Relaxed point defects in BaB4Se7 (Pmn21)

Each is one defect in a periodic cell, named by the atoms that it adds and removes. Nearby atoms may have rearranged, and its site needn't be the most stable one. Unless it was free, the lattice is the bulk crystal's, which may come from another functional.

One Se vacancy (B32Ba8Se55, charge +2), loosely relaxed in r2SCAN:
95
Lattice="0 -11.8291 0 0 -5.9146 11.4102 -14.1466 0 0" pbc="T T T"
Se -7.072 -4.826 0.033
Se -7.074 -10.709 0.068
Se -10.49 -4.917 0.128
Se -3.656 -4.918 0.127
Se -12.368 -1.715 0.15
Se -10.477 -10.898 0.162
Se -3.67 -10.898 0.162
Se -12.297 -7.675 0.23
Se -1.846 -7.671 0.233
Se -1.78 -1.713 0.15
B -11.818 -8.051 2.07
B -2.325 -8.046 2.072
B -12.407 -1.983 2.197
B -1.74 -1.98 2.198
B -10.61 -10.858 2.31
B -3.537 -10.86 2.309
B -10.607 -4.836 2.268
B -3.542 -4.837 2.267
Se -12.395 -3.986 2.75
Se -1.755 -3.983 2.744
Ba -7.069 -12.984 2.786
Se -12.359 -9.805 2.774
Se -1.789 -9.802 2.769
Ba -7.064 -7.053 2.791
Se 0.001 -12.932 2.901
Se -10.752 -12.819 3.02
Se -3.399 -12.819 3.021
Se -8.861 -10.13 3.008
Se -5.286 -10.13 3.007
Se -10.65 -6.82 3.033
Se -3.501 -6.819 3.031
Se -8.842 -4.163 2.99
Se -5.307 -4.167 2.991
B -8.823 -9.915 5.068
B -5.325 -9.915 5.067
B -8.822 -3.965 5.054
B -5.325 -3.967 5.054
B -10.583 -12.877 5.19
B -3.565 -12.876 5.192
B -10.529 -6.975 5.233
B -3.62 -6.976 5.231
Se -8.845 -13.83 5.628
Se -5.3 -13.832 5.63
Se -8.814 -7.943 5.647
Se -5.335 -7.942 5.645
Se -7.073 -10.8 5.736
Ba -0.001 -10.682 5.693
Se -7.074 -4.843 5.736
Ba -0.001 -4.693 5.712
Se -12.371 -7.608 5.794
Se -1.778 -7.605 5.796
Se -12.383 -13.531 5.882
Se -1.762 -13.53 5.882
Se -10.487 -10.892 5.856
Se -3.661 -10.892 5.857
Se -10.469 -4.974 5.861
Se -3.677 -4.976 5.86
B -12.388 -13.767 7.934
B -1.76 -13.765 7.934
B -12.398 -7.843 7.857
B -1.748 -7.839 7.859
B -10.625 -10.778 8.012
B -3.521 -10.778 8.012
B -10.626 -4.873 8.033
B -3.52 -4.873 8.032
Se -12.368 -9.814 8.438
Se -1.78 -9.811 8.436
Se -12.357 -15.741 8.499
Se -1.789 -15.739 8.496
Ba -7.07 -12.988 8.477
Ba -7.069 -7.062 8.505
Se 0.001 -6.976 8.55
Se -8.84 -16.03 8.715
Se -5.305 -16.032 8.716
Se 0 -12.927 8.67
Se -10.731 -12.759 8.714
Se -3.417 -12.757 8.715
Se -8.838 -10.109 8.691
Se -5.31 -10.111 8.692
Se -10.742 -6.862 8.696
Se -3.408 -6.86 8.696
B -8.811 -9.863 10.737
B -5.335 -9.863 10.738
B -8.827 -15.778 10.762
B -5.321 -15.777 10.762
B -10.555 -12.792 10.844
B -3.591 -12.794 10.846
B -10.575 -6.959 10.86
B -3.575 -6.959 10.86
Ba -0.004 -10.563 11.243
Ba -0.005 -16.624 11.325
Se -8.84 -13.79 11.307
Se -5.306 -13.79 11.313
Se -8.834 -7.897 11.31
Se -5.315 -7.896 11.311

One Se vacancy (B32Ba8Se55, charge -2), loosely relaxed in r2SCAN:
95
Lattice="0 -11.8291 0 0 -5.9146 11.4102 -14.1466 0 0" pbc="T T T"
Se -7.081 -10.707 0.041
Se -7.048 -4.771 0.03
Se -10.519 -10.832 0.149
Ba -14.028 -10.585 0.058
Se -10.383 -5.001 0.095
Se -12.369 -1.745 0.12
Se -1.762 -1.675 0.127
Se -3.677 -10.863 0.162
Se -1.837 -7.724 0.199
Ba -13.464 -5.721 0.173
Se -3.607 -4.942 0.152
B -12.595 -7.919 2.08
B -12.398 -1.956 2.166
B -1.751 -1.972 2.163
B -10.672 -10.786 2.32
B -3.53 -10.824 2.319
B -1.837 -7.863 2.265
B -10.642 -4.936 2.261
B -3.498 -4.872 2.314
Ba -7.142 -7.102 2.698
Se -1.743 -3.948 2.721
Ba -7.083 -13.012 2.759
Se -12.388 -9.862 2.838
Se -1.825 -9.852 2.806
Se -12.346 -3.924 2.755
Se -0.009 -12.923 2.868
Se -10.894 -6.927 2.912
Se -10.738 -12.778 2.977
Se -3.417 -12.811 3.004
Se -8.847 -10.139 2.967
Se -5.315 -10.148 3.011
Se -3.499 -6.862 3.014
Se -8.858 -4.261 2.987
Se -5.302 -4.208 3.004
Se -0.118 -7.104 3.065
B -8.827 -9.857 5.007
B -8.846 -3.968 5.032
B -10.577 -12.831 5.134
B -5.331 -9.888 5.059
B -10.603 -6.929 5.1
B -5.334 -3.958 5.054
B -3.571 -12.857 5.168
B -3.6 -6.948 5.176
Se -8.846 -7.875 5.543
Se -8.843 -13.812 5.578
Se -5.311 -13.812 5.622
Se -5.342 -7.909 5.61
Ba -0.009 -4.753 5.624
Se -7.088 -10.736 5.746
Ba -14.139 -10.629 5.656
Se -12.361 -13.506 5.838
Se -10.472 -10.84 5.818
Se -10.488 -4.963 5.848
Se -7.085 -4.814 5.752
Se -1.772 -13.524 5.863
Se -3.666 -10.878 5.865
Se -12.368 -7.608 5.859
Se -1.815 -7.619 5.887
Se -3.686 -4.967 5.865
B -1.748 -13.771 7.917
B -12.34 -13.726 7.884
B -1.77 -7.862 7.937
B -12.402 -7.849 7.907
B -3.471 -10.769 8.04
B -10.626 -10.749 7.983
B -10.634 -4.86 8.01
B -3.511 -4.866 8.036
Se -12.347 -15.694 8.481
Se -1.768 -15.746 8.479
Ba -7.147 -12.961 8.507
Se -12.369 -9.821 8.477
Se -1.747 -9.825 8.529
Ba -7.078 -7.066 8.466
Se -14.122 -12.926 8.596
Se -0.007 -6.954 8.573
Se -8.844 -16.037 8.706
Se -5.303 -16.018 8.712
Se -3.395 -12.763 8.72
Se -10.694 -12.696 8.681
Se -8.832 -10.053 8.69
Se -5.278 -10.124 8.711
Se -10.75 -6.838 8.713
Se -3.424 -6.846 8.73
B -5.328 -15.766 10.768
B -8.842 -15.747 10.762
B -10.662 -12.819 10.801
B -5.276 -9.88 10.762
B -8.784 -9.793 10.754
B -3.553 -12.836 10.882
B -10.604 -6.899 10.88
B -3.556 -6.923 10.886
Se -8.865 -13.782 11.246
Se -5.313 -13.777 11.294
Se -5.292 -7.899 11.31
Se -8.826 -7.818 11.297

One Se vacancy (B32Ba8Se55, charge +1, atomic moments summing to 0.5 μB), loosely relaxed in r2SCAN:
95
Lattice="0 -11.8291 0 0 -5.9146 11.4102 -14.1466 0 0" pbc="T T T"
Se -7.073 -4.829 0.031
Se -7.073 -10.715 0.064
Se -10.487 -4.931 0.138
Se -3.659 -4.929 0.138
Se -10.481 -10.895 0.163
Se -3.666 -10.894 0.163
Se -12.367 -7.589 0.242
Se -1.78 -7.587 0.241
Se -12.372 -1.707 0.154
Se -1.776 -1.706 0.153
B -11.926 -8.006 2.104
B -2.217 -8.001 2.105
B -12.406 -1.994 2.203
B -1.744 -1.99 2.202
B -10.624 -10.855 2.325
B -3.523 -10.852 2.326
B -10.61 -4.862 2.289
B -3.537 -4.861 2.289
Se -12.398 -3.999 2.749
Se -1.752 -3.991 2.748
Ba -7.069 -12.98 2.788
Se -12.351 -9.812 2.767
Se -1.793 -9.807 2.767
Ba -7.073 -7.056 2.796
Se 0 -12.937 2.9
Se -10.743 -12.832 3.017
Se -3.406 -12.827 3.02
Se -8.859 -10.138 3.011
Se -5.288 -10.135 3.011
Se -10.603 -6.845 3.019
Se -3.543 -6.843 3.019
Se -8.844 -4.159 2.995
Se -5.304 -4.162 2.997
B -8.823 -9.913 5.067
B -5.324 -9.912 5.067
B -8.82 -3.967 5.057
B -5.328 -3.967 5.058
B -10.581 -12.884 5.181
B -3.567 -12.883 5.183
B -10.538 -6.966 5.195
B -3.61 -6.965 5.196
Se -8.842 -13.831 5.636
Se -5.304 -13.831 5.639
Se -7.073 -10.793 5.745
Ba -0.001 -10.672 5.654
Se -8.825 -7.943 5.652
Se -5.323 -7.942 5.654
Se -7.074 -4.85 5.742
Ba -0.002 -4.704 5.699
Se -12.378 -7.601 5.776
Se -1.769 -7.6 5.778
Se -12.379 -13.536 5.876
Se -1.766 -13.533 5.876
Se -10.485 -10.898 5.855
Se -3.662 -10.897 5.856
Se -10.468 -4.975 5.857
Se -3.678 -4.976 5.858
B -12.398 -7.838 7.841
B -1.749 -7.836 7.843
B -12.389 -13.768 7.925
B -1.757 -13.765 7.925
B -10.634 -10.78 8.011
B -3.512 -10.78 8.01
B -10.627 -4.872 8.028
B -3.52 -4.872 8.029
Se -12.376 -9.811 8.428
Se -1.77 -9.809 8.427
Se -12.358 -15.74 8.496
Se -1.788 -15.739 8.494
Ba -7.071 -12.995 8.509
Ba -7.07 -7.061 8.498
Se 0.001 -6.982 8.545
Se 0 -12.919 8.641
Se -8.841 -16.032 8.715
Se -5.307 -16.036 8.715
Se -10.741 -12.759 8.716
Se -3.406 -12.758 8.717
Se -8.843 -10.116 8.696
Se -5.304 -10.119 8.696
Se -10.739 -6.861 8.688
Se -3.409 -6.861 8.688
B -8.819 -9.874 10.744
B -5.329 -9.874 10.744
B -8.832 -15.785 10.764
B -5.316 -15.783 10.764
B -10.586 -12.814 10.855
B -3.561 -12.812 10.855
B -10.582 -6.953 10.858
B -3.567 -6.952 10.859
Ba -0.002 -10.572 11.239
Se -8.864 -13.805 11.323
Se -5.285 -13.8 11.32
Se -8.842 -7.9 11.298
Se -5.307 -7.899 11.3
Ba -0.001 -16.576 11.352

One Se vacancy (B32Ba8Se55, charge -1, atomic moments summing to 0.6 μB), loosely relaxed in r2SCAN:
95
Lattice="0 -11.8291 0 0 -5.9146 11.4102 -14.1466 0 0" pbc="T T T"
Se -7.081 -10.727 0.047
Ba -13.789 -5.149 0.029
Se -7.074 -4.817 0.031
Se -10.515 -10.864 0.145
Se -10.468 -5.029 0.141
Se -3.636 -4.957 0.145
Se -12.377 -1.747 0.136
Se -1.764 -1.71 0.129
Se -3.669 -10.886 0.155
Se -1.784 -7.667 0.156
B -1.779 -7.861 2.21
B -12.442 -7.831 2.178
B -1.746 -1.955 2.174
B -12.394 -1.944 2.187
B -10.662 -10.773 2.301
B -3.509 -10.807 2.318
B -10.637 -4.911 2.296
B -3.494 -4.878 2.305
Se -12.399 -9.812 2.722
Ba -7.113 -7.096 2.727
Se -1.74 -3.937 2.72
Ba -7.081 -13 2.772
Se -1.779 -9.842 2.773
Se -12.345 -3.909 2.795
Se -0.002 -12.906 2.874
Se -0.036 -7 2.898
Se -10.748 -12.759 2.994
Se -3.403 -12.794 3.007
Se -8.858 -10.122 2.986
Se -5.3 -10.142 3.006
Se -10.8 -6.888 2.965
Se -3.438 -6.867 2.996
Se -8.851 -4.23 3
Se -5.29 -4.214 3.001
B -8.831 -9.868 5.033
B -8.832 -3.965 5.049
B -5.323 -9.888 5.056
B -10.577 -6.927 5.146
B -5.32 -3.964 5.052
B -3.561 -12.86 5.173
B -10.588 -12.839 5.158
B -3.575 -6.951 5.16
Se -8.848 -13.81 5.592
Se -5.302 -13.818 5.619
Ba -14.13 -10.647 5.625
Se -8.838 -7.892 5.588
Se -5.316 -7.908 5.603
Ba -0.003 -4.75 5.64
Se -7.081 -10.747 5.742
Se -10.489 -10.855 5.837
Se -7.073 -4.82 5.755
Se -12.373 -13.519 5.858
Se -1.761 -13.521 5.866
Se -3.659 -10.879 5.861
Se -12.359 -7.613 5.85
Se -1.786 -7.624 5.856
Se -10.479 -4.962 5.865
Se -3.667 -4.97 5.857
B -1.75 -13.773 7.918
B -12.364 -13.747 7.907
B -1.754 -7.87 7.912
B -12.4 -7.848 7.898
B -10.645 -10.783 8.011
B -3.486 -10.784 8.031
B -10.633 -4.866 8.022
B -3.512 -4.883 8.025
Se -1.774 -15.754 8.471
Se -12.358 -15.719 8.486
Ba -7.14 -12.979 8.513
Se -12.385 -9.825 8.454
Se -1.747 -9.842 8.494
Ba -7.08 -7.084 8.478
Se -14.131 -12.94 8.628
Se -0.006 -6.966 8.572
Se -8.845 -16.042 8.713
Se -5.304 -16.046 8.711
Se -3.407 -12.775 8.709
Se -10.745 -12.731 8.739
Se -8.861 -10.089 8.707
Se -5.291 -10.135 8.707
Se -10.743 -6.854 8.714
Se -3.414 -6.867 8.711
B -8.842 -15.773 10.765
B -5.323 -15.791 10.763
B -8.832 -9.854 10.766
B -5.306 -9.89 10.759
B -10.7 -12.871 10.874
B -3.551 -12.852 10.864
B -10.597 -6.936 10.875
B -3.557 -6.949 10.875
Se -8.904 -13.809 11.292
Se -5.297 -13.807 11.303
Se -8.845 -7.879 11.318
Se -5.301 -7.91 11.313
Ba -14.109 -16.559 11.37

One Ba vacancy (B32Ba7Se56, charge -2), relaxed in r2SCAN:
95
Lattice="0 -11.8291 0 0 -5.9146 11.4102 -14.1466 0 0" pbc="T T T"
Se -7.069 -10.753 0.034
Se -7.071 -4.812 0.042
Se -10.517 -10.853 0.14
Se -3.624 -10.851 0.14
Se -12.354 -7.664 0.115
Se -1.783 -7.659 0.112
Se -10.476 -4.967 0.148
Se -3.668 -4.965 0.148
Se -12.423 -1.653 0.153
Se -1.716 -1.639 0.155
B -12.395 -7.896 2.162
B -1.744 -7.891 2.161
B -12.398 -1.938 2.177
B -1.741 -1.934 2.178
B -10.661 -10.78 2.305
B -3.478 -10.78 2.303
B -10.631 -4.89 2.307
B -3.51 -4.888 2.307
Ba -7.063 -13.003 2.744
Se -1.753 -9.844 2.744
Se -12.386 -9.848 2.753
Ba -7.067 -7.102 2.762
Se -14.142 -6.991 2.837
Se -12.35 -3.923 2.77
Se -1.792 -3.92 2.766
Se -14.143 -13.003 2.976
Se -10.736 -12.773 2.99
Se -3.408 -12.773 2.99
Se -8.846 -10.137 2.993
Se -5.294 -10.14 2.994
Se -10.738 -6.876 2.986
Se -3.403 -6.873 2.986
Se -8.836 -4.223 2.996
Se -5.307 -4.224 2.996
B -8.824 -9.884 5.04
B -5.318 -9.886 5.04
B -8.822 -3.974 5.045
B -5.316 -3.977 5.045
B -10.576 -12.862 5.143
B -3.565 -12.864 5.142
B -10.582 -6.945 5.143
B -3.56 -6.945 5.143
Se -8.831 -13.821 5.589
Se -5.309 -13.824 5.589
Ba -14.144 -10.656 5.6
Se -8.84 -7.906 5.598
Se -5.298 -7.909 5.603
Se -7.071 -10.743 5.746
Ba 0.001 -4.73 5.668
Se -12.374 -7.603 5.843
Se -1.769 -7.603 5.842
Se -7.069 -4.832 5.753
Se -12.351 -13.54 5.857
Se -1.789 -13.538 5.856
Se -10.472 -10.886 5.851
Se -3.669 -10.888 5.851
Se -10.474 -4.97 5.852
Se -3.662 -4.971 5.854
B -12.38 -13.795 7.911
B -1.76 -13.793 7.909
B -12.411 -7.849 7.892
B -1.729 -7.847 7.891
B -10.633 -10.796 8.019
B -3.508 -10.797 8.02
B -10.666 -4.856 8.034
B -3.473 -4.858 8.036
Se -12.369 -9.834 8.448
Se -1.774 -9.831 8.447
Se -12.39 -15.748 8.516
Se -1.751 -15.745 8.514
Ba -7.066 -13.011 8.479
Se -14.144 -12.888 8.549
Ba -7.063 -7.071 8.486
Se -14.144 -6.995 8.61
Se -8.852 -16.041 8.709
Se -5.289 -16.044 8.71
Se -10.726 -12.778 8.709
Se -3.415 -12.778 8.711
Se -8.84 -10.127 8.707
Se -5.304 -10.128 8.705
Se -3.383 -6.851 8.716
Se -10.761 -6.849 8.715
B -8.838 -15.815 10.77
B -5.303 -15.812 10.77
B -8.831 -9.867 10.76
B -5.312 -9.867 10.758
B -10.584 -12.864 10.88
B -3.557 -12.863 10.882
B -10.63 -6.93 10.886
B -3.512 -6.927 10.887
Se -8.827 -13.821 11.302
Se -5.315 -13.818 11.305
Se -8.859 -7.887 11.303
Se -5.281 -7.888 11.303
Ba 0 -10.683 11.351

One Ba vacancy (B32Ba7Se56, charge -1, atomic moments summing to 0.7 μB), loosely relaxed in r2SCAN:
95
Lattice="0 -11.8291 0 0 -5.9146 11.4102 -14.1466 0 0" pbc="T T T"
Se -7.07 -10.761 0.034
Se -7.069 -4.802 0.045
Se -10.522 -10.849 0.136
Se -3.619 -10.836 0.141
Se -12.361 -7.685 0.111
Se -1.783 -7.686 0.112
Se -10.483 -4.972 0.145
Se -3.661 -4.969 0.147
Se -12.427 -1.657 0.138
Se -1.694 -1.613 0.166
B -12.399 -7.898 2.155
B -1.754 -7.883 2.162
B -1.758 -1.954 2.185
B -12.39 -1.945 2.168
B -10.655 -10.784 2.291
B -3.483 -10.775 2.296
B -10.637 -4.888 2.302
B -3.513 -4.889 2.308
Ba -7.062 -13.011 2.746
Se -12.382 -9.854 2.776
Se -1.758 -9.839 2.77
Ba -7.067 -7.094 2.763
Se -14.145 -7.005 2.838
Se -12.373 -3.93 2.755
Se -1.775 -3.933 2.756
Se -14.144 -12.961 2.934
Se -10.744 -12.772 2.985
Se -3.4 -12.764 2.993
Se -8.851 -10.131 2.992
Se -5.293 -10.128 2.993
Se -10.746 -6.879 2.989
Se -3.409 -6.873 2.99
Se -8.849 -4.224 2.998
Se -5.303 -4.218 3
B -8.825 -9.883 5.039
B -5.316 -9.881 5.041
B -8.829 -3.977 5.048
B -10.576 -12.862 5.142
B -3.568 -12.861 5.148
B -10.586 -6.945 5.149
B -5.316 -3.974 5.05
B -3.559 -6.939 5.151
Se -8.836 -13.825 5.591
Se -5.307 -13.823 5.598
Se -8.846 -7.907 5.598
Se -5.293 -7.906 5.604
Se -7.07 -10.745 5.74
Ba -0.002 -10.632 5.656
Se -7.072 -4.835 5.746
Ba -14.141 -4.734 5.684
Se -12.358 -13.536 5.838
Se -1.784 -13.536 5.839
Se -10.475 -10.885 5.848
Se -12.379 -7.605 5.849
Se -1.762 -7.596 5.85
Se -3.666 -10.884 5.851
Se -10.483 -4.97 5.854
Se -3.659 -4.965 5.856
B -12.391 -13.795 7.903
B -1.75 -13.794 7.904
B -12.402 -7.855 7.898
B -1.731 -7.853 7.9
B -10.629 -10.8 8.017
B -3.51 -10.8 8.02
B -10.666 -4.855 8.034
B -3.469 -4.855 8.035
Se -12.393 -15.749 8.51
Se -1.741 -15.748 8.506
Ba -7.068 -13.015 8.474
Se -14.145 -12.884 8.546
Se -12.362 -9.836 8.459
Se -1.78 -9.832 8.463
Ba -7.063 -7.074 8.477
Se -14.139 -7.008 8.62
Se -8.852 -16.043 8.71
Se -5.285 -16.046 8.71
Se -10.732 -12.784 8.704
Se -3.41 -12.783 8.705
Se -8.84 -10.127 8.705
Se -5.302 -10.128 8.706
Se -10.751 -6.853 8.71
Se -3.381 -6.85 8.718
B -8.836 -15.811 10.769
B -5.306 -15.809 10.767
B -8.833 -9.87 10.757
B -5.306 -9.867 10.757
B -10.59 -12.871 10.879
B -3.552 -12.868 10.88
B -10.627 -6.923 10.879
B -3.504 -6.906 10.888
Se -8.831 -13.822 11.305
Se -5.311 -13.819 11.305
Ba -14.138 -10.701 11.333
Se -8.867 -7.891 11.306
Se -5.254 -7.887 11.317

One B vacancy (B31Ba8Se56, charge -3), loosely relaxed in r2SCAN:
95
Lattice="0 -11.8291 0 0 -5.9146 11.4102 -14.1466 0 0" pbc="T T T"
Se -7.046 -4.873 0.038
Se -3.643 -10.866 0.141
Ba -13.879 -10.671 0.092
Se -1.802 -7.639 0.135
Se -3.651 -4.971 0.147
Se -1.75 -1.659 0.148
Se -10.378 -10.966 0.168
Se -12.407 -7.568 0.176
Se -10.456 -4.99 0.175
Se -12.296 -1.76 0.189
B -1.793 -7.831 2.203
B -1.758 -1.914 2.199
B -3.509 -10.772 2.327
B -12.532 -7.839 2.268
B -3.528 -4.868 2.314
B -12.299 -1.986 2.274
B -10.642 -4.903 2.359
Se -1.766 -9.822 2.746
Ba -7.38 -12.828 2.777
Se -12.459 -9.712 2.797
Ba -7.167 -7.147 2.802
Se -0.113 -6.811 2.815
Se -12.392 -3.973 2.76
Se -1.795 -3.891 2.763
Se -14.128 -12.931 2.876
Se -3.418 -12.764 2.993
Se -5.316 -10.145 2.999
Se -10.767 -6.874 3.017
Se -3.471 -6.863 2.99
Se -8.851 -4.196 3.007
Se -5.315 -4.189 2.975
Se -10.804 -12.735 3.117
Se -8.772 -9.939 3.092
B -8.709 -9.835 5.032
B -5.32 -3.96 5.024
B -10.609 -12.95 5.145
B -3.565 -12.861 5.146
B -5.311 -9.915 5.059
B -3.567 -6.946 5.148
B -8.809 -3.985 5.058
B -10.579 -6.949 5.156
Ba -14 -10.645 5.499
Se -5.319 -13.81 5.574
Se -5.285 -7.926 5.618
Ba -14.133 -4.74 5.633
Se -8.848 -13.864 5.664
Se -8.862 -7.881 5.714
Se -7.046 -4.869 5.718
Se -1.767 -13.521 5.846
Se -3.632 -10.882 5.837
Se -12.388 -7.613 5.832
Se -1.767 -7.612 5.834
Se -10.492 -4.972 5.838
Se -3.657 -4.962 5.834
Se -12.389 -13.583 5.894
Se -10.447 -10.919 5.876
Se -7.022 -10.726 5.857
B -12.409 -13.808 7.926
B -1.755 -13.78 7.895
B -12.393 -7.876 7.87
B -1.741 -7.864 7.887
B -10.64 -10.827 7.988
B -3.498 -10.793 8.005
B -10.633 -4.911 7.988
B -3.491 -4.883 8.003
Se -1.752 -9.846 8.431
Se -12.367 -15.788 8.491
Se -1.764 -15.755 8.469
Ba -7.096 -13.011 8.485
Se -12.377 -9.852 8.454
Ba -7.073 -7.093 8.497
Se -8.837 -16.059 8.632
Se -0.015 -12.94 8.617
Se -14.139 -7.012 8.6
Se -5.283 -16.046 8.684
Se -10.764 -12.796 8.727
Se -3.42 -12.78 8.692
Se -8.852 -10.167 8.716
Se -5.285 -10.127 8.718
Se -10.738 -6.897 8.672
Se -3.401 -6.868 8.702
B -8.88 -15.871 10.67
B -5.31 -15.815 10.744
B -8.805 -9.919 10.761
B -5.305 -9.882 10.772
B -10.548 -6.921 10.825
B -10.6 -12.88 10.89
B -3.578 -12.869 10.859
B -3.556 -6.936 10.878
Se -8.873 -13.877 11.273
Se -5.318 -13.83 11.297
Ba -14.139 -10.638 11.35
Se -8.818 -7.945 11.263
Se -5.291 -7.904 11.334
Se -7.068 -16.659 11.405

One B vacancy (B31Ba8Se56, charge -2, atomic moments summing to 0.7 μB), loosely relaxed in r2SCAN:
95
Lattice="0 -11.8291 0 0 -5.9146 11.4102 -14.1466 0 0" pbc="T T T"
Se -7.068 -10.748 0.012
Se -7.05 -4.868 0.028
Se -3.643 -10.877 0.141
Ba -13.874 -10.697 0.065
Se -1.78 -7.631 0.14
Se -3.646 -4.969 0.145
Se -1.744 -1.669 0.146
Se -10.37 -10.976 0.15
Se -12.396 -7.574 0.179
Se -10.464 -4.982 0.164
Se -12.298 -1.769 0.184
B -1.767 -7.842 2.198
B -1.753 -1.923 2.197
B -3.495 -10.796 2.306
B -12.428 -7.817 2.251
B -10.645 -4.875 2.344
B -3.517 -4.868 2.312
B -12.316 -1.999 2.268
Ba -7.386 -12.833 2.755
Se -1.751 -9.825 2.75
Se -12.276 -9.714 2.825
Ba -7.147 -7.115 2.789
Se -12.41 -3.985 2.754
Se -1.779 -3.904 2.763
Se -14.127 -12.931 2.876
Se -0.055 -6.895 2.853
Se -3.421 -12.777 2.989
Se -5.296 -10.141 2.996
Se -3.438 -6.861 2.995
Se -10.734 -6.838 3.022
Se -8.852 -4.184 3.005
Se -5.309 -4.202 2.976
Se -10.805 -12.77 3.111
Se -8.981 -9.925 3.094
B -5.323 -9.895 5.049
B -5.324 -3.962 5.025
B -10.612 -12.963 5.142
B -3.575 -12.865 5.146
B -8.82 -9.81 5.064
B -8.817 -3.974 5.059
B -10.586 -6.929 5.176
B -3.567 -6.945 5.154
Se -5.331 -13.81 5.569
Ba -14.03 -10.665 5.565
Se -5.301 -7.915 5.608
Ba 0.001 -4.733 5.645
Se -8.846 -13.854 5.668
Se -7.078 -10.737 5.748
Se -8.87 -7.867 5.723
Se -7.057 -4.86 5.716
Se -1.776 -13.52 5.848
Se -3.656 -10.886 5.837
Se -12.389 -7.607 5.841
Se -1.773 -7.618 5.843
Se -10.504 -4.953 5.842
Se -3.663 -4.961 5.842
Se -12.391 -13.585 5.894
Se -10.473 -10.927 5.894
B -12.413 -13.804 7.928
B -1.756 -13.78 7.898
B -12.39 -7.867 7.88
B -1.749 -7.864 7.893
B -10.641 -10.819 8.008
B -3.505 -10.793 8.004
B -10.631 -4.904 7.994
B -3.492 -4.882 8.012
Se -1.757 -9.848 8.433
Se -12.368 -15.783 8.486
Se -1.761 -15.755 8.472
Ba -7.085 -13.011 8.485
Se -12.376 -9.842 8.465
Ba -7.063 -7.075 8.51
Se -8.831 -16.055 8.628
Se -0.014 -12.925 8.616
Se -14.144 -7.011 8.599
Se -5.285 -16.047 8.694
Se -10.767 -12.795 8.729
Se -3.413 -12.778 8.699
Se -8.845 -10.161 8.703
Se -5.294 -10.125 8.701
Se -10.733 -6.893 8.671
Se -3.405 -6.869 8.706
B -8.871 -15.871 10.663
B -5.31 -15.811 10.753
B -8.807 -9.919 10.75
B -5.308 -9.889 10.761
B -10.548 -6.936 10.818
B -10.591 -12.876 10.884
B -3.566 -12.866 10.866
B -3.553 -6.947 10.877
Se -8.87 -13.879 11.27
Se -5.304 -13.829 11.305
Ba -14.139 -10.645 11.337
Se -8.813 -7.946 11.262
Se -5.291 -7.912 11.332

One interstitial Se atom (B32Ba8Se57, charge -2), loosely relaxed in r2SCAN:
97
Lattice="0 -11.8291 0 0 -5.9146 11.4102 -14.1466 0 0" pbc="T T T"
Se -6.976 -4.779 0.049
Se -8.902 -1.977 0.007
Se -3.632 -10.879 0.083
Se -10.417 -10.8 0.116
Se -1.892 -7.728 0.059
Se -12.351 -7.601 0.144
Se -3.665 -4.999 0.115
Ba -0.318 -4.936 0.102
Se -1.731 -1.678 0.134
Se -10.163 -5.157 0.281
Se -12.448 -1.232 0.309
B -1.78 -7.88 2.114
B -3.495 -10.8 2.239
B -12.377 -7.862 2.171
B -12.379 -1.892 2.196
B -1.769 -1.943 2.174
B -10.572 -10.786 2.271
B -10.573 -4.924 2.292
B -3.538 -4.903 2.286
Se -12.339 -3.923 2.602
Se -1.764 -9.846 2.684
Ba -7.058 -13.005 2.755
Se -8.751 -10.123 2.846
Se -12.311 -9.838 2.752
Ba -7.115 -7.105 2.764
Se -0.052 -7.005 2.799
Se -1.848 -3.907 2.794
Se -5.259 -10.109 2.934
Se -10.691 -6.877 2.93
Se -0.026 -13.017 2.997
Se -10.682 -12.806 2.953
Se -3.421 -12.773 2.96
Se -3.424 -6.886 2.959
Se -8.802 -4.26 3.022
Se -5.315 -4.235 2.981
B -8.751 -9.957 4.872
B -10.44 -12.927 5.035
B -5.234 -9.872 4.989
B -5.29 -4.001 5.039
B -3.565 -12.863 5.13
B -10.692 -6.944 5.059
B -3.534 -6.946 5.137
B -8.751 -4.067 5.067
Se -8.756 -13.939 5.547
Ba -0.103 -10.657 5.467
Se -8.947 -7.989 5.543
Ba -14.05 -4.586 5.541
Se -5.299 -13.833 5.57
Se -5.262 -7.915 5.571
Se -12.53 -7.285 5.585
Se -6.97 -10.71 5.652
Se -6.998 -4.933 5.728
Se -12.281 -13.453 5.838
Se -1.78 -13.531 5.823
Se -10.094 -11.116 5.778
Se -3.603 -10.882 5.801
Se -1.74 -7.579 5.84
Se -10.433 -4.997 5.828
Se -3.611 -4.964 5.809
Se -11.929 -9.524 7.22
B -1.754 -13.757 7.868
B -12.368 -13.718 7.889
B -1.762 -7.854 7.906
B -3.486 -10.787 7.973
B -10.66 -4.906 8.006
B -3.504 -4.886 7.966
Se -12.362 -15.701 8.429
Se -1.764 -15.747 8.402
Ba -7.234 -12.908 8.364
Se -1.749 -9.838 8.438
Ba -7.205 -7.152 8.441
Se -0.006 -12.862 8.542
Se -5.296 -16.047 8.632
Se -3.438 -12.781 8.64
B -12.581 -8.253 8.628
Se -0.04 -6.996 8.612
Se -8.85 -16.064 8.65
B -11.04 -10.55 8.718
Se -5.286 -10.128 8.663
Se -3.437 -6.872 8.667
Se -10.807 -12.641 8.784
Se -8.978 -10.096 8.81
Se -10.838 -6.867 8.783
Se -12.087 -9.55 10.111
B -8.742 -15.839 10.706
B -5.305 -15.819 10.679
B -5.267 -9.865 10.71
B -3.636 -12.881 10.788
B -8.729 -9.855 10.795
B -3.535 -6.943 10.823
B -10.532 -12.957 10.866
B -10.591 -6.827 10.881
Ba -0.057 -16.4 11.233
Se -8.759 -13.878 11.236
Se -5.372 -13.834 11.215
Se -5.263 -7.908 11.278
Se -7.009 -16.753 11.35
